Relaxed surfaces of Ir4Ga8B (I41/acd)

Miller indices refer to the conventional cell with roughly a = 8.5 Å, c = 21.1 Å. A slab's termination, or an adsorbate's site, needn't be the most stable one. Unless it was free, the lattice is the bulk crystal's, which may come from another functional.

A (102) slab with H added as an adsorbate (12 B, 96 Ga, 1 H and 48 Ir atoms), relaxed in r2SCAN with the first 78 atoms held:
157
Lattice="8.5317 0 0 0 27.1312 0 0 0 24.2697" pbc="T T F"
B 1.645 4.984 6.317
B 2.621 18.549 6.317
Ga 8.336 12.897 6.53
Ga 4.461 26.463 6.53
Ga 6.722 2.538 6.575
Ga 8.24 6.023 6.611
Ga 6.921 9.325 6.621
Ga 6.075 16.104 6.575
Ga 4.558 19.588 6.611
Ga 5.876 22.891 6.621
Ga 2.724 9.055 6.833
Ga 1.542 22.621 6.833
Ga 2.617 2.184 6.929
Ga 1.649 15.75 6.929
Ir 0.456 3.603 7.059
Ga 4.554 5.464 7.095
Ir 3.81 17.168 7.059
Ga 8.244 19.03 7.095
Ir 0.576 10.575 7.173
Ir 3.69 24.141 7.173
Ir 2.257 6.576 7.28
Ga 4.592 12.259 7.255
Ir 2.009 20.141 7.28
Ga 8.205 25.825 7.255
Ir 2.139 13.237 7.361
Ir 2.127 26.802 7.361
Ir 6.325 0.398 7.884
Ga 0.231 1.192 7.864
Ir 6.422 7.141 7.904
Ga 0.371 8.169 7.937
Ir 6.472 13.964 7.884
Ga 4.035 14.758 7.864
Ir 6.375 20.706 7.904
Ga 3.895 21.734 7.937
Ir 4.75 3.002 8.1
Ir 4.852 9.817 8.062
Ir 8.047 16.568 8.1
Ir 7.946 23.383 8.062
Ga 6.783 4.608 8.227
Ga 6.872 11.433 8.177
Ga 6.014 18.174 8.227
Ga 5.926 24.999 8.177
Ga 2.602 4.327 8.6
Ga 2.606 11.06 8.587
Ga 1.664 17.892 8.6
Ga 1.659 24.625 8.587
Ga 4.026 7.522 8.843
Ga 0.24 21.088 8.843
Ga 3.927 0.676 8.853
Ga 0.339 14.242 8.853
B 6.328 2.046 9.241
B 6.371 8.838 9.2
B 6.47 15.611 9.241
B 6.426 22.403 9.2
Ga 0.225 3.369 9.649
Ga 4.041 16.934 9.649
Ga 0.271 10.248 9.679
Ga 3.995 23.814 9.679
Ga 1.58 6.667 9.78
Ga 2.7 13.437 9.837
Ga 2.686 20.233 9.78
Ga 1.566 27.003 9.837
Ga 5.842 6.215 10.265
Ga 6.936 13.039 10.292
Ga 6.955 19.78 10.265
Ga 5.862 26.604 10.292
Ir 7.878 1.087 10.396
Ir 7.884 7.9 10.374
Ir 4.919 14.653 10.396
Ir 4.914 21.466 10.374
Ga 3.906 2.78 10.52
Ga 3.944 9.61 10.509
Ga 0.36 16.346 10.52
Ga 0.322 23.176 10.509
Ir 6.33 3.689 10.637
Ir 6.411 10.5 10.593
Ir 6.468 17.254 10.637
Ir 6.387 24.066 10.593
Ir 2.065 4.509 11.137
Ir 2.197 18.073 11.122
Ga 8.171 5.418 11.247
Ir 2.129 11.266 11.18
Ir 2.143 24.828 11.174
Ga 4.598 12.174 11.275
Ga 4.616 18.979 11.257
Ga 8.204 25.716 11.262
Ir 3.619 0.296 11.396
Ir 3.613 7.114 11.372
Ir 0.66 13.864 11.396
Ir 0.644 20.677 11.376
Ga 1.577 1.984 11.504
Ga 1.594 8.731 11.482
Ga 2.711 15.547 11.507
Ga 2.661 22.285 11.486
Ga 5.829 8.341 11.934
Ga 6.964 21.879 11.944
Ga 5.843 1.528 11.99
Ga 6.98 15.12 11.982
Ga 4.489 4.833 12.12
Ga 8.262 11.531 12.088
Ga 8.295 18.381 12.107
Ga 4.534 25.074 12.095
B 2.059 6.158 12.527
B 2.177 19.718 12.532
B 2.187 12.937 12.568
B 2.103 26.484 12.57
Ga 8.296 0.666 12.923
Ga 8.19 7.524 12.913
Ga 4.581 21.089 12.913
Ga 4.574 14.298 12.969
Ga 5.902 17.474 13.146
Ga 6.866 3.868 13.169
Ga 5.94 10.739 13.214
Ga 6.864 24.246 13.186
Ga 2.511 3.591 13.549
Ga 1.73 17.121 13.52
Ga 1.673 10.355 13.599
Ga 2.597 23.88 13.594
Ir 0.481 5.197 13.666
Ir 3.705 11.976 13.712
Ir 3.737 18.766 13.677
Ir 0.58 25.495 13.704
Ga 4.635 0.018 13.833
Ga 8.203 13.643 13.842
Ir 2.154 1.05 13.863
Ga 4.49 7.012 13.906
Ir 2.054 7.812 13.881
Ir 2.153 14.635 13.869
Ga 8.272 20.466 13.935
Ir 2.182 21.357 13.897
Ir 6.387 8.532 14.402
Ir 6.4 22.056 14.418
Ir 6.528 1.605 14.486
Ga 3.943 9.517 14.499
Ir 6.384 15.364 14.48
Ga 0.311 23.025 14.49
Ir 7.974 11.235 14.589
Ir 4.839 24.74 14.597
Ga 0.287 2.73 14.676
Ir 4.719 4.601 14.705
Ga 4.001 16.33 14.676
Ir 7.976 18.015 14.672
Ga 6.881 6.02 14.837
Ga 5.875 19.561 14.839
Ga 5.817 12.9 14.877
Ga 6.984 26.253 14.94
Ga 3.982 2.173 15.14
Ga 2.649 25.991 15.147
Ga 2.451 5.672 15.187
Ga 0.186 8.892 15.215
Ga 1.634 12.474 15.161
Ga 0.326 15.737 15.221
Ga 1.696 19.172 15.152
Ga 4.06 22.419 15.243
B 5.917 3.214 15.422
B 6.816 16.793 15.923
H 6.441 16.995 17.042

A (102) slab with H added as an adsorbate (12 B, 96 Ga, 1 H and 48 Ir atoms), relaxed in r2SCAN with the first 78 atoms held:
157
Lattice="8.5317 0 0 0 27.1312 0 0 0 24.2697" pbc="T T F"
B 1.645 4.984 6.317
B 2.621 18.549 6.317
Ga 8.336 12.897 6.53
Ga 4.461 26.463 6.53
Ga 6.722 2.538 6.575
Ga 8.24 6.023 6.611
Ga 6.921 9.325 6.621
Ga 6.075 16.104 6.575
Ga 4.558 19.588 6.611
Ga 5.876 22.891 6.621
Ga 2.724 9.055 6.833
Ga 1.542 22.621 6.833
Ga 2.617 2.184 6.929
Ga 1.649 15.75 6.929
Ir 0.456 3.603 7.059
Ga 4.554 5.464 7.095
Ir 3.81 17.168 7.059
Ga 8.244 19.03 7.095
Ir 0.576 10.575 7.173
Ir 3.69 24.141 7.173
Ir 2.257 6.576 7.28
Ga 4.592 12.259 7.255
Ir 2.009 20.141 7.28
Ga 8.205 25.825 7.255
Ir 2.139 13.237 7.361
Ir 2.127 26.802 7.361
Ir 6.325 0.398 7.884
Ga 0.231 1.192 7.864
Ir 6.422 7.141 7.904
Ga 0.371 8.169 7.937
Ir 6.472 13.964 7.884
Ga 4.035 14.758 7.864
Ir 6.375 20.706 7.904
Ga 3.895 21.734 7.937
Ir 4.75 3.002 8.1
Ir 4.852 9.817 8.062
Ir 8.047 16.568 8.1
Ir 7.946 23.383 8.062
Ga 6.783 4.608 8.227
Ga 6.872 11.433 8.177
Ga 6.014 18.174 8.227
Ga 5.926 24.999 8.177
Ga 2.602 4.327 8.6
Ga 2.606 11.06 8.587
Ga 1.664 17.892 8.6
Ga 1.659 24.625 8.587
Ga 4.026 7.522 8.843
Ga 0.24 21.088 8.843
Ga 3.927 0.676 8.853
Ga 0.339 14.242 8.853
B 6.328 2.046 9.241
B 6.371 8.838 9.2
B 6.47 15.611 9.241
B 6.426 22.403 9.2
Ga 0.225 3.369 9.649
Ga 4.041 16.934 9.649
Ga 0.271 10.248 9.679
Ga 3.995 23.814 9.679
Ga 1.58 6.667 9.78
Ga 2.7 13.437 9.837
Ga 2.686 20.233 9.78
Ga 1.566 27.003 9.837
Ga 5.842 6.215 10.265
Ga 6.936 13.039 10.292
Ga 6.955 19.78 10.265
Ga 5.862 26.604 10.292
Ir 7.878 1.087 10.396
Ir 7.884 7.9 10.374
Ir 4.919 14.653 10.396
Ir 4.914 21.466 10.374
Ga 3.906 2.78 10.52
Ga 3.944 9.61 10.509
Ga 0.36 16.346 10.52
Ga 0.322 23.176 10.509
Ir 6.33 3.689 10.637
Ir 6.411 10.5 10.593
Ir 6.468 17.254 10.637
Ir 6.387 24.066 10.593
Ir 2.063 4.508 11.131
Ir 2.203 18.075 11.132
Ir 2.123 11.265 11.174
Ir 2.14 24.829 11.177
Ga 8.172 5.418 11.25
Ga 4.593 12.158 11.261
Ga 4.625 18.994 11.26
Ga 8.206 25.721 11.261
Ir 3.618 0.298 11.397
Ir 3.614 7.116 11.372
Ir 0.648 13.864 11.395
Ir 0.651 20.678 11.373
Ga 1.573 1.984 11.505
Ga 1.596 8.725 11.48
Ga 2.691 15.553 11.505
Ga 2.683 22.281 11.496
Ga 5.834 8.326 11.935
Ga 6.951 21.889 11.948
Ga 5.845 1.531 11.989
Ga 6.955 15.1 11.989
Ga 4.49 4.832 12.118
Ga 8.262 11.517 12.091
Ga 8.31 18.397 12.114
Ga 4.532 25.074 12.09
B 2.064 6.153 12.527
B 2.222 19.73 12.52
B 2.161 12.927 12.568
B 2.092 26.493 12.56
Ga 8.288 0.674 12.932
Ga 8.198 7.521 12.916
Ga 4.51 14.247 12.932
Ga 4.644 21.097 12.933
Ga 6.871 3.872 13.166
Ga 5.93 10.705 13.186
Ga 5.923 17.448 13.164
Ga 6.869 24.261 13.177
Ga 2.52 3.591 13.541
Ga 1.752 17.163 13.55
Ga 1.664 10.331 13.591
Ga 2.59 23.887 13.609
Ir 0.486 5.194 13.669
Ir 3.683 11.946 13.701
Ir 3.778 18.765 13.677
Ir 0.577 25.505 13.705
Ga 4.633 0.036 13.832
Ga 8.169 13.6 13.833
Ir 2.15 1.056 13.864
Ga 4.501 7 13.913
Ir 2.066 7.8 13.885
Ir 2.118 14.623 13.863
Ga 8.315 20.555 13.892
Ir 2.205 21.359 13.898
Ir 6.399 8.526 14.409
Ir 6.515 1.633 14.492
Ga 3.945 9.503 14.508
Ir 6.287 15.202 14.49
Ir 6.461 22.109 14.502
Ir 7.958 11.194 14.594
Ga 0.315 23.069 14.57
Ir 4.834 24.767 14.584
Ga 0.29 2.735 14.677
Ir 4.726 4.58 14.702
Ga 3.98 16.308 14.676
Ir 8.067 18.144 14.693
Ga 6.879 6.013 14.84
Ga 5.803 12.729 14.928
Ga 5.91 19.59 14.859
Ga 6.993 26.284 14.924
Ga 0.294 15.743 15.148
Ga 2.641 26.01 15.143
Ga 3.97 2.173 15.155
Ga 2.467 5.66 15.191
Ga 0.2 8.868 15.233
Ga 1.617 12.442 15.15
Ga 1.788 19.242 15.198
Ga 4.09 22.412 15.197
B 5.91 3.215 15.484
B 6.876 16.792 15.482
H 7.206 22.622 15.891

A (102) slab with O2H added as an adsorbate (12 B, 96 Ga, 1 H, 48 Ir and 2 O atoms), relaxed in r2SCAN with the first 78 atoms held:
159
Lattice="8.5317 0 0 0 27.1312 0 0 0 24.2697" pbc="T T F"
B 1.645 4.984 6.317
B 2.621 18.549 6.317
Ga 8.336 12.897 6.53
Ga 4.461 26.463 6.53
Ga 6.722 2.538 6.575
Ga 8.24 6.023 6.611
Ga 6.921 9.325 6.621
Ga 6.075 16.104 6.575
Ga 4.558 19.588 6.611
Ga 5.876 22.891 6.621
Ga 2.724 9.055 6.833
Ga 1.542 22.621 6.833
Ga 2.617 2.184 6.929
Ga 1.649 15.75 6.929
Ir 0.456 3.603 7.059
Ga 4.554 5.464 7.095
Ir 3.81 17.168 7.059
Ga 8.244 19.03 7.095
Ir 0.576 10.575 7.173
Ir 3.69 24.141 7.173
Ir 2.257 6.576 7.28
Ga 4.592 12.259 7.255
Ir 2.009 20.141 7.28
Ga 8.205 25.825 7.255
Ir 2.139 13.237 7.361
Ir 2.127 26.802 7.361
Ir 6.325 0.398 7.884
Ga 0.231 1.192 7.864
Ir 6.422 7.141 7.904
Ga 0.371 8.169 7.937
Ir 6.472 13.964 7.884
Ga 4.035 14.758 7.864
Ir 6.375 20.706 7.904
Ga 3.895 21.734 7.937
Ir 4.75 3.002 8.1
Ir 4.852 9.817 8.062
Ir 8.047 16.568 8.1
Ir 7.946 23.383 8.062
Ga 6.783 4.608 8.227
Ga 6.872 11.433 8.177
Ga 6.014 18.174 8.227
Ga 5.926 24.999 8.177
Ga 2.602 4.327 8.6
Ga 2.606 11.06 8.587
Ga 1.664 17.892 8.6
Ga 1.659 24.625 8.587
Ga 4.026 7.522 8.843
Ga 0.24 21.088 8.843
Ga 3.927 0.676 8.853
Ga 0.339 14.242 8.853
B 6.328 2.046 9.241
B 6.371 8.838 9.2
B 6.47 15.611 9.241
B 6.426 22.403 9.2
Ga 0.225 3.369 9.649
Ga 4.041 16.934 9.649
Ga 0.271 10.248 9.679
Ga 3.995 23.814 9.679
Ga 1.58 6.667 9.78
Ga 2.7 13.437 9.837
Ga 2.686 20.233 9.78
Ga 1.566 27.003 9.837
Ga 5.842 6.215 10.265
Ga 6.936 13.039 10.292
Ga 6.955 19.78 10.265
Ga 5.862 26.604 10.292
Ir 7.878 1.087 10.396
Ir 7.884 7.9 10.374
Ir 4.919 14.653 10.396
Ir 4.914 21.466 10.374
Ga 3.906 2.78 10.52
Ga 3.944 9.61 10.509
Ga 0.36 16.346 10.52
Ga 0.322 23.176 10.509
Ir 6.33 3.689 10.637
Ir 6.411 10.5 10.593
Ir 6.468 17.254 10.637
Ir 6.387 24.066 10.593
Ir 2.065 4.509 11.138
Ir 2.198 18.073 11.115
Ga 8.171 5.419 11.248
Ir 2.129 11.266 11.179
Ir 2.143 24.827 11.175
Ga 4.599 12.173 11.276
Ga 4.613 18.983 11.254
Ga 8.203 25.715 11.262
Ir 3.618 0.295 11.397
Ir 3.613 7.116 11.374
Ir 0.662 13.864 11.395
Ir 0.639 20.674 11.377
Ga 1.578 1.984 11.505
Ga 1.593 8.731 11.482
Ga 2.711 15.548 11.502
Ga 2.659 22.281 11.487
Ga 5.83 8.343 11.935
Ga 6.962 21.876 11.947
Ga 5.842 1.527 11.99
Ga 6.986 15.121 11.983
Ga 4.489 4.834 12.12
Ga 8.264 11.532 12.089
Ga 8.297 18.378 12.11
Ga 4.532 25.071 12.095
B 2.059 6.16 12.527
B 2.17 19.713 12.532
B 2.183 12.929 12.569
B 2.103 26.481 12.57
Ga 8.297 0.663 12.922
Ga 8.189 7.527 12.913
Ga 4.574 21.084 12.915
Ga 4.581 14.295 12.967
Ga 5.891 17.476 13.132
Ga 6.866 3.867 13.169
Ga 5.944 10.748 13.218
Ga 6.861 24.241 13.187
Ga 1.724 17.121 13.506
Ga 2.509 3.592 13.551
Ga 1.676 10.36 13.599
Ga 2.591 23.874 13.594
Ir 0.48 5.199 13.666
Ir 3.712 11.977 13.713
Ir 3.731 18.764 13.673
Ir 0.576 25.491 13.703
Ga 4.635 0.012 13.835
Ga 8.196 13.647 13.836
Ir 2.155 1.048 13.863
Ga 4.489 7.016 13.908
Ir 2.053 7.816 13.881
Ir 2.163 14.632 13.858
Ga 8.266 20.46 13.946
Ir 2.168 21.348 13.898
Ir 6.387 8.538 14.404
Ir 6.388 22.049 14.419
Ir 6.531 1.599 14.485
Ga 3.946 9.519 14.501
Ir 6.373 15.375 14.489
Ga 0.304 23.017 14.493
Ir 7.98 11.24 14.588
Ir 4.833 24.729 14.595
Ga 0.287 2.728 14.677
Ir 4.717 4.606 14.705
Ga 3.981 16.34 14.683
Ir 7.96 17.998 14.669
Ga 6.881 6.022 14.835
Ga 5.816 12.907 14.902
Ga 5.875 19.542 14.851
Ga 6.978 26.244 14.942
Ga 3.984 2.172 15.136
Ga 2.646 25.986 15.145
Ga 2.448 5.677 15.187
Ga 0.187 8.897 15.215
Ga 1.64 12.482 15.162
Ga 0.328 15.749 15.199
Ga 1.685 19.145 15.166
Ga 4.045 22.407 15.245
B 5.916 3.213 15.406
B 6.648 16.901 15.903
H 5.374 15.441 17.081
O 6.148 17.207 17.114
O 5.129 16.229 17.608

A (102) slab (12 B, 96 Ga and 48 Ir atoms), relaxed in r2SCAN with the first 78 atoms held:
156
Lattice="8.5317 0 0 0 27.1312 0 0 0 24.2697" pbc="T T F"
B 1.645 4.984 6.317
B 2.621 18.549 6.317
Ga 8.336 12.897 6.53
Ga 4.461 26.463 6.53
Ga 6.722 2.538 6.575
Ga 8.24 6.023 6.611
Ga 6.921 9.325 6.621
Ga 6.075 16.104 6.575
Ga 4.558 19.588 6.611
Ga 5.876 22.891 6.621
Ga 2.724 9.055 6.833
Ga 1.542 22.621 6.833
Ga 2.617 2.184 6.929
Ga 1.649 15.75 6.929
Ir 0.456 3.603 7.059
Ga 4.554 5.464 7.095
Ir 3.81 17.168 7.059
Ga 8.244 19.03 7.095
Ir 0.576 10.575 7.173
Ir 3.69 24.141 7.173
Ir 2.257 6.576 7.28
Ga 4.592 12.259 7.255
Ir 2.009 20.141 7.28
Ga 8.205 25.825 7.255
Ir 2.139 13.237 7.361
Ir 2.127 26.802 7.361
Ir 6.325 0.398 7.884
Ga 0.231 1.192 7.864
Ir 6.422 7.141 7.904
Ga 0.371 8.169 7.937
Ir 6.472 13.964 7.884
Ga 4.035 14.758 7.864
Ir 6.375 20.706 7.904
Ga 3.895 21.734 7.937
Ir 4.75 3.002 8.1
Ir 4.852 9.817 8.062
Ir 8.047 16.568 8.1
Ir 7.946 23.383 8.062
Ga 6.783 4.608 8.227
Ga 6.872 11.433 8.177
Ga 6.014 18.174 8.227
Ga 5.926 24.999 8.177
Ga 2.602 4.327 8.6
Ga 2.606 11.06 8.587
Ga 1.664 17.892 8.6
Ga 1.659 24.625 8.587
Ga 4.026 7.522 8.843
Ga 0.24 21.088 8.843
Ga 3.927 0.676 8.853
Ga 0.339 14.242 8.853
B 6.328 2.046 9.241
B 6.371 8.838 9.2
B 6.47 15.611 9.241
B 6.426 22.403 9.2
Ga 0.225 3.369 9.649
Ga 4.041 16.934 9.649
Ga 0.271 10.248 9.679
Ga 3.995 23.814 9.679
Ga 1.58 6.667 9.78
Ga 2.7 13.437 9.837
Ga 2.686 20.233 9.78
Ga 1.566 27.003 9.837
Ga 5.842 6.215 10.265
Ga 6.936 13.039 10.292
Ga 6.955 19.78 10.265
Ga 5.862 26.604 10.292
Ir 7.878 1.087 10.396
Ir 7.884 7.9 10.374
Ir 4.919 14.653 10.396
Ir 4.914 21.466 10.374
Ga 3.906 2.78 10.52
Ga 3.944 9.61 10.509
Ga 0.36 16.346 10.52
Ga 0.322 23.176 10.509
Ir 6.33 3.689 10.637
Ir 6.411 10.5 10.593
Ir 6.468 17.254 10.637
Ir 6.387 24.066 10.593
Ir 2.065 4.509 11.134
Ir 2.202 18.075 11.133
Ga 8.172 5.418 11.249
Ir 2.123 11.265 11.173
Ir 2.144 24.83 11.173
Ga 4.592 12.158 11.261
Ga 4.626 18.984 11.25
Ga 8.206 25.722 11.26
Ir 3.619 0.299 11.395
Ir 3.613 7.116 11.372
Ir 0.647 13.864 11.395
Ir 0.652 20.682 11.372
Ga 1.576 1.985 11.504
Ga 1.595 8.725 11.478
Ga 2.69 15.551 11.505
Ga 2.67 22.29 11.478
Ga 5.833 8.327 11.934
Ga 6.963 21.891 11.935
Ga 5.844 1.53 11.99
Ga 6.953 15.096 11.99
Ga 4.49 4.833 12.121
Ga 8.262 11.517 12.091
Ga 8.307 18.398 12.12
Ga 4.535 25.081 12.092
B 2.062 6.155 12.526
B 2.203 19.719 12.526
B 2.161 12.927 12.566
B 2.106 26.492 12.567
Ga 8.292 0.676 12.927
Ga 8.194 7.523 12.916
Ga 4.508 14.244 12.929
Ga 4.601 21.087 12.916
Ga 6.87 3.87 13.167
Ga 5.928 10.704 13.184
Ga 5.926 17.436 13.168
Ga 6.87 24.267 13.182
Ga 2.515 3.59 13.544
Ga 1.747 17.156 13.544
Ga 1.664 10.332 13.593
Ga 2.602 23.894 13.591
Ir 0.484 5.195 13.668
Ir 3.681 11.947 13.703
Ir 3.78 18.76 13.669
Ir 0.585 25.511 13.703
Ga 4.633 0.029 13.831
Ga 8.165 13.598 13.83
Ir 2.154 1.057 13.864
Ga 4.497 7.006 13.909
Ir 2.063 7.801 13.885
Ir 2.113 14.623 13.865
Ga 8.298 20.568 13.909
Ir 2.2 21.364 13.885
Ir 6.394 8.527 14.411
Ir 6.4 22.092 14.411
Ir 6.52 1.618 14.49
Ga 3.944 9.508 14.512
Ir 6.281 15.19 14.492
Ga 0.32 23.071 14.513
Ir 7.956 11.193 14.594
Ir 4.841 24.755 14.595
Ga 0.286 2.735 14.678
Ir 4.725 4.594 14.707
Ga 3.979 16.3 14.677
Ir 8.07 18.153 14.706
Ga 6.882 6.014 14.838
Ga 5.917 19.578 14.839
Ga 5.808 12.716 14.936
Ga 6.987 26.271 14.938
Ga 1.614 12.442 15.149
Ga 2.652 26.003 15.149
Ga 3.977 2.176 15.15
Ga 2.458 5.661 15.19
Ga 0.197 8.869 15.234
Ga 0.291 15.741 15.154
Ga 1.802 19.224 15.191
Ga 4.066 22.433 15.236
B 5.916 3.214 15.453
B 6.883 16.78 15.471

A (102) slab with O added as an adsorbate (12 B, 96 Ga, 48 Ir and 1 O atoms), relaxed in r2SCAN with the first 78 atoms held:
157
Lattice="8.5317 0 0 0 27.1312 0 0 0 24.2697" pbc="T T F"
B 1.645 4.984 6.317
B 2.621 18.549 6.317
Ga 8.336 12.897 6.53
Ga 4.461 26.463 6.53
Ga 6.722 2.538 6.575
Ga 8.24 6.023 6.611
Ga 6.921 9.325 6.621
Ga 6.075 16.104 6.575
Ga 4.558 19.588 6.611
Ga 5.876 22.891 6.621
Ga 2.724 9.055 6.833
Ga 1.542 22.621 6.833
Ga 2.617 2.184 6.929
Ga 1.649 15.75 6.929
Ir 0.456 3.603 7.059
Ga 4.554 5.464 7.095
Ir 3.81 17.168 7.059
Ga 8.244 19.03 7.095
Ir 0.576 10.575 7.173
Ir 3.69 24.141 7.173
Ir 2.257 6.576 7.28
Ga 4.592 12.259 7.255
Ir 2.009 20.141 7.28
Ga 8.205 25.825 7.255
Ir 2.139 13.237 7.361
Ir 2.127 26.802 7.361
Ir 6.325 0.398 7.884
Ga 0.231 1.192 7.864
Ir 6.422 7.141 7.904
Ga 0.371 8.169 7.937
Ir 6.472 13.964 7.884
Ga 4.035 14.758 7.864
Ir 6.375 20.706 7.904
Ga 3.895 21.734 7.937
Ir 4.75 3.002 8.1
Ir 4.852 9.817 8.062
Ir 8.047 16.568 8.1
Ir 7.946 23.383 8.062
Ga 6.783 4.608 8.227
Ga 6.872 11.433 8.177
Ga 6.014 18.174 8.227
Ga 5.926 24.999 8.177
Ga 2.602 4.327 8.6
Ga 2.606 11.06 8.587
Ga 1.664 17.892 8.6
Ga 1.659 24.625 8.587
Ga 4.026 7.522 8.843
Ga 0.24 21.088 8.843
Ga 3.927 0.676 8.853
Ga 0.339 14.242 8.853
B 6.328 2.046 9.241
B 6.371 8.838 9.2
B 6.47 15.611 9.241
B 6.426 22.403 9.2
Ga 0.225 3.369 9.649
Ga 4.041 16.934 9.649
Ga 0.271 10.248 9.679
Ga 3.995 23.814 9.679
Ga 1.58 6.667 9.78
Ga 2.7 13.437 9.837
Ga 2.686 20.233 9.78
Ga 1.566 27.003 9.837
Ga 5.842 6.215 10.265
Ga 6.936 13.039 10.292
Ga 6.955 19.78 10.265
Ga 5.862 26.604 10.292
Ir 7.878 1.087 10.396
Ir 7.884 7.9 10.374
Ir 4.919 14.653 10.396
Ir 4.914 21.466 10.374
Ga 3.906 2.78 10.52
Ga 3.944 9.61 10.509
Ga 0.36 16.346 10.52
Ga 0.322 23.176 10.509
Ir 6.33 3.689 10.637
Ir 6.411 10.5 10.593
Ir 6.468 17.254 10.637
Ir 6.387 24.066 10.593
Ir 2.057 4.506 11.116
Ir 2.201 18.074 11.137
Ir 2.124 11.265 11.173
Ga 4.626 18.983 11.247
Ir 2.141 24.831 11.177
Ga 8.171 5.417 11.264
Ga 4.594 12.151 11.261
Ga 8.197 25.734 11.267
Ir 3.622 0.299 11.407
Ir 3.628 7.109 11.382
Ir 0.647 13.861 11.396
Ir 0.654 20.683 11.373
Ga 1.562 1.982 11.503
Ga 1.611 8.722 11.482
Ga 2.689 15.549 11.505
Ga 2.674 22.294 11.482
Ga 5.838 8.314 11.946
Ga 6.965 21.898 11.933
Ga 5.815 1.562 11.97
Ga 6.956 15.092 11.991
Ga 4.495 4.815 12.127
Ga 8.266 11.508 12.093
Ga 8.309 18.398 12.12
Ga 4.538 25.093 12.092
B 2.093 6.152 12.529
B 2.206 19.721 12.526
B 2.164 12.919 12.571
B 2.089 26.486 12.568
Ga 8.239 7.53 12.911
Ga 4.503 14.234 12.922
Ga 4.607 21.085 12.915
Ga 8.23 0.709 12.963
Ga 6.866 3.91 13.184
Ga 5.936 10.693 13.181
Ga 5.929 17.429 13.166
Ga 6.851 24.275 13.198
Ga 2.57 3.566 13.508
Ga 1.754 17.153 13.548
Ga 1.679 10.317 13.59
Ga 2.601 23.912 13.597
Ir 0.54 5.196 13.666
Ir 3.691 11.935 13.705
Ir 3.784 18.759 13.666
Ir 0.558 25.516 13.695
Ga 8.165 13.581 13.837
Ga 4.561 0.058 13.878
Ir 2.104 1.052 13.854
Ga 4.545 6.928 13.949
Ir 2.108 7.793 13.895
Ir 2.111 14.615 13.864
Ga 8.306 20.569 13.904
Ir 2.21 21.373 13.881
Ir 6.417 1.736 14.392
Ir 6.433 8.511 14.41
Ir 6.409 22.088 14.409
Ga 3.97 9.468 14.497
Ir 6.271 15.167 14.488
Ga 0.324 23.072 14.495
Ga 0.298 2.772 14.596
Ir 7.967 11.166 14.594
Ir 4.82 24.799 14.602
Ir 4.825 4.476 14.724
Ga 3.979 16.292 14.679
Ir 8.077 18.163 14.708
Ga 5.913 19.574 14.838
Ga 6.965 26.393 14.837
Ga 6.95 6.042 14.854
Ga 5.816 12.686 14.948
Ga 4.011 2.209 15.142
Ga 1.619 12.424 15.148
Ga 0.286 15.737 15.146
Ga 2.576 5.618 15.165
Ga 1.815 19.234 15.187
Ga 4.076 22.453 15.22
Ga 2.596 26.02 15.168
Ga 0.235 8.848 15.251
B 6.88 16.774 15.424
B 5.809 4.648 16.478
O 6.52 4.82 17.465
